Relaxed surfaces of Ti4ScCo3Pd12 (R3m)

Miller indices refer to the conventional cell with roughly a = 5.5 Å, c = 33.4 Å. A slab's termination, or an adsorbate's site, needn't be the most stable one. Unless it was free, the lattice is the bulk crystal's, which may come from another functional.

A (0001) slab (3 Co, 12 Pd, 1 Sc and 4 Ti atoms, net moment 3.4 μB), relaxed in r2SCAN with the first 4 atoms held:
20
Lattice="5.47 0 0 -2.735 4.7372 0 0 0 23.7274" pbc="T T F"
Pd 0 1.564 12.02
Pd -1.381 3.955 12.02
Pd 1.381 3.955 12.02
Ti 2.735 1.579 12.072
Sc 0 0 7.476
Pd -1.352 2.378 7.482
Pd 1.352 2.378 7.482
Pd 0 4.719 7.482
Ti 0 3.158 9.599
Pd 1.38 0.797 9.78
Pd 4.09 0.797 9.78
Pd 2.735 3.143 9.78
Co 1.372 0.792 14.146
Co 4.098 0.792 14.146
Ti 0 3.158 14.149
Co 2.735 3.153 14.146
Ti 0 0 16.072
Pd -1.362 2.371 16.252
Pd 1.362 2.371 16.252
Pd 0 4.731 16.252

A (01-12) slab (9 Co, 36 Pd, 3 Sc and 12 Ti atoms, net moment 11 μB), relaxed in r2SCAN with the first 20 atoms held:
60
Lattice="5.47 0 0 0 11.5701 0 0 0 27.6437" pbc="T T F"
Co 1.362 10.916 12.007
Co 4.108 10.916 12.007
Pd 1.354 8.437 12.934
Pd 4.116 8.437 12.934
Ti 2.735 6.028 13.079
Pd 0 6.05 13.103
Pd 1.363 3.622 13.22
Pd 4.107 3.622 13.22
Ti 0 1.164 13.341
Pd 2.735 1.184 13.316
Co 0 10.272 14.277
Ti 2.735 10.282 14.286
Ti 0 7.838 15.234
Pd 2.735 7.784 15.235
Pd 1.353 5.411 15.357
Pd 4.117 5.411 15.357
Pd 0 2.978 15.491
Sc 2.735 2.961 15.492
Pd 1.343 0.526 15.636
Pd 4.127 0.526 15.636
Co 1.492 0.631 7.872
Co 3.978 0.631 7.872
Pd 1.394 9.711 8.384
Pd 4.076 9.711 8.384
Pd 2.735 7.345 8.486
Pd 0 2.541 8.619
Pd 1.36 4.947 8.57
Pd 4.11 4.947 8.57
Ti 0 7.405 8.667
Ti 2.735 2.577 8.919
Ti 0 11.552 9.839
Co 2.735 11.534 9.854
Ti 2.735 9.096 10.567
Pd 0 9.066 10.712
Sc 0 4.265 10.806
Pd 1.383 6.702 10.781
Pd 4.087 6.702 10.781
Pd 2.735 4.301 10.91
Pd 1.387 1.848 11.086
Pd 4.083 1.848 11.086
Co 1.354 9.632 16.51
Co 4.116 9.632 16.51
Pd 1.382 7.144 17.491
Pd 4.088 7.144 17.491
Pd 2.735 4.732 17.663
Pd 1.369 2.315 17.815
Pd 4.101 2.315 17.815
Ti 0 4.715 17.801
Pd 0 11.475 17.853
Ti 2.735 11.476 17.98
Co 2.735 9.066 18.632
Ti 0 9.045 18.667
Ti 2.735 6.361 19.599
Pd 0 6.448 19.754
Sc 0 1.575 20.047
Pd 1.362 4.102 19.974
Pd 4.108 4.102 19.974
Pd 2.735 1.58 20.098
Pd 1.402 10.672 20.161
Pd 4.068 10.672 20.161

A (10-11) slab (9 Co, 36 Pd, 3 Sc and 12 Ti atoms, net moment 10 μB), relaxed in r2SCAN with the first 24 atoms held:
60
Lattice="5.47 0 0 -2.735 11.2422 0 0 0 28.8485" pbc="T T F"
Pd 0 1.872 11.988
Ti 2.735 1.863 12.018
Pd -1.382 6.563 12.14
Pd 1.382 6.563 12.14
Pd 2.735 4.394 13.249
Sc 0 4.378 13.256
Pd -1.354 9.013 13.389
Pd 1.354 9.013 13.389
Ti 0 0.005 13.877
Co 0 11.234 13.872
Pd 1.392 2.21 14.376
Pd 4.078 2.21 14.376
Pd 0 6.899 14.511
Ti 2.735 6.869 14.498
Pd 1.363 4.727 15.602
Pd 4.107 4.727 15.602
Ti 0 9.397 15.734
Pd 2.735 9.349 15.756
Co 1.362 0.326 16.227
Co 4.108 0.326 16.227
Ti 0 2.529 16.708
Pd 2.735 2.537 16.678
Pd -1.353 7.228 16.83
Pd 1.353 7.228 16.83
Pd -1.353 5.944 7.517
Pd 1.353 5.944 7.517
Pd 0 3.766 8.476
Sc 2.735 3.786 8.505
Pd -1.395 8.473 8.735
Pd 1.395 8.473 8.735
Ti 0 10.617 9.466
Co 2.735 10.6 9.537
Pd 1.359 1.568 9.673
Pd 4.111 1.568 9.673
Ti 0 6.201 9.701
Pd 2.735 6.273 9.801
Pd 1.374 4.07 10.875
Pd 4.096 4.07 10.875
Ti 2.735 8.708 11.02
Pd 0 8.692 11.102
Co -1.333 10.937 11.621
Co 1.333 10.937 11.621
Pd 0 5.095 17.967
Sc 2.735 5.111 18.06
Pd -1.383 9.63 18.077
Pd 1.383 9.63 18.077
Co 0 0.642 18.465
Ti 2.735 0.623 18.557
Pd 1.336 2.893 19.007
Pd 4.134 2.893 19.007
Ti 0 7.472 19.145
Pd 2.735 7.646 19.444
Ti 2.735 10.132 20.283
Pd 1.376 5.421 20.374
Pd 4.094 5.421 20.374
Pd 0 9.953 20.438
Co 1.368 0.941 20.696
Co 4.102 0.941 20.696
Ti 2.735 3.113 21.17
Pd 0 3.137 21.326

A (10-14) slab (9 Co, 36 Pd, 3 Sc and 12 Ti atoms, net moment 9.5 μB), relaxed in r2SCAN with the first 20 atoms held:
60
Lattice="5.47 0 0 0 12.7979 0 0 0 25.9286" pbc="T T F"
Pd 1.343 12.699 11.57
Pd 4.127 12.699 11.57
Pd 1.372 2.692 11.788
Pd 4.098 2.692 11.788
Co 0 10.451 11.915
Ti 2.735 10.464 11.914
Pd 1.382 5.47 12.015
Pd 4.088 5.47 12.015
Pd 1.354 8.206 12.279
Pd 4.116 8.206 12.279
Pd 0 1.049 13.593
Ti 2.735 1.052 13.624
Pd 2.735 3.858 13.842
Sc 0 3.846 13.854
Co 1.373 11.624 13.983
Co 4.097 11.624 13.983
Ti 2.735 6.618 14.096
Pd 0 6.651 14.097
Ti 0 9.424 14.32
Pd 2.735 9.387 14.359
Pd 1.356 10.305 7.475
Pd 4.114 10.305 7.475
Pd 1.349 0.29 7.658
Pd 4.121 0.29 7.658
Pd 1.352 3.151 7.929
Pd 4.118 3.151 7.929
Pd 1.399 5.951 8.145
Pd 4.071 5.951 8.145
Ti 0 8.186 8.062
Co 2.735 8.24 8.125
Ti 0 11.582 9.387
Pd 2.735 11.509 9.468
Sc 2.735 1.515 9.643
Pd 0 1.508 9.684
Ti 0 4.269 9.828
Co 1.341 9.352 9.92
Co 4.129 9.352 9.92
Pd 2.735 4.33 9.95
Ti 2.735 7.014 10.19
Pd 0 7.059 10.275
Pd 1.397 2.254 15.66
Pd 4.073 2.254 15.66
Ti 0 0.001 16.049
Pd 1.367 5.039 15.989
Pd 4.103 5.039 15.989
Co 2.735 12.768 15.962
Pd 1.369 7.786 16.192
Pd 4.101 7.786 16.192
Pd 1.385 10.521 16.399
Pd 4.085 10.521 16.399
Ti 0 3.346 17.629
Pd 2.735 3.385 17.755
Co 1.353 1.074 17.946
Co 4.117 1.074 17.946
Pd 0 6.281 18.044
Ti 0 9.01 18.046
Sc 2.735 6.164 18.063
Pd 2.735 9.031 18.281
Ti 2.735 11.848 18.257
Pd 0 11.684 18.499
